Relaxed structures: F-43m BeSe(110) on Cmc21 Bi2SiO5(100)

3 cells of BeSe(110) on 2 of Bi2SiO5(100), with [001] along [001]; the film is strained by +3.0% and +0.0% in the plane and −0.7% along its normal. The learned potential PET-MAD placed the film on the substrate, for up to three pairs of terminations. DFT then relaxed up to 6 Å on each side of the interface, with the rest of the substrate held and the rest of the film rigid, and the same atoms of each slab alone.

The strained slab of F-43m BeSe(110) alone (30 Be and 30 Se atoms), relaxed in r2SCAN+rVV10:
60
Lattice="5.3101 0 0 0 10.934 0 0 0 30.24" pbc="T T F"
Se 5.147 1.477 6.907
Se 5.147 5.121 6.907
Se 5.147 8.766 6.907
Be 4.122 3.299 7.44
Be 4.123 6.944 7.44
Be 4.122 10.588 7.44
Be 1.106 1.477 8.741
Be 1.106 5.122 8.741
Be 1.106 8.766 8.741
Se 2.426 3.3 8.797
Se 2.426 6.944 8.797
Se 2.426 10.589 8.797
Se 5.101 1.477 10.599
Be 3.771 3.3 10.619
Se 5.101 5.122 10.599
Be 3.771 6.945 10.619
Se 5.101 8.767 10.599
Be 3.771 10.589 10.619
Be 1.113 1.476 12.407
Se 2.434 3.301 12.407
Be 1.113 5.12 12.407
Se 2.434 6.945 12.407
Be 1.113 8.765 12.407
Se 2.434 10.59 12.407
Se 5.089 1.478 14.216
Be 3.768 3.298 14.217
Se 5.089 5.123 14.216
Be 3.768 6.943 14.217
Se 5.089 8.768 14.216
Be 3.768 10.588 14.217
Be 1.113 1.476 16.026
Se 2.434 3.301 16.026
Be 1.113 5.12 16.026
Se 2.434 6.945 16.026
Be 1.113 8.765 16.026
Se 2.434 10.59 16.026
Se 5.089 1.478 17.835
Be 3.768 3.298 17.836
Se 5.089 5.123 17.835
Be 3.768 6.943 17.836
Se 5.089 8.768 17.835
Be 3.768 10.588 17.836
Be 1.117 1.476 19.621
Se 2.443 3.299 19.637
Be 1.117 5.121 19.621
Se 2.443 6.944 19.637
Be 1.117 8.766 19.621
Se 2.443 10.588 19.637
Se 5.083 1.475 21.44
Se 5.083 5.12 21.44
Se 5.083 8.764 21.44
Be 3.759 3.297 21.488
Be 3.759 6.942 21.488
Be 3.759 10.587 21.488
Be 1.486 1.473 22.789
Be 1.486 5.118 22.789
Be 1.486 8.762 22.789
Se 2.502 3.295 23.328
Se 2.502 6.94 23.328
Se 2.502 10.585 23.328
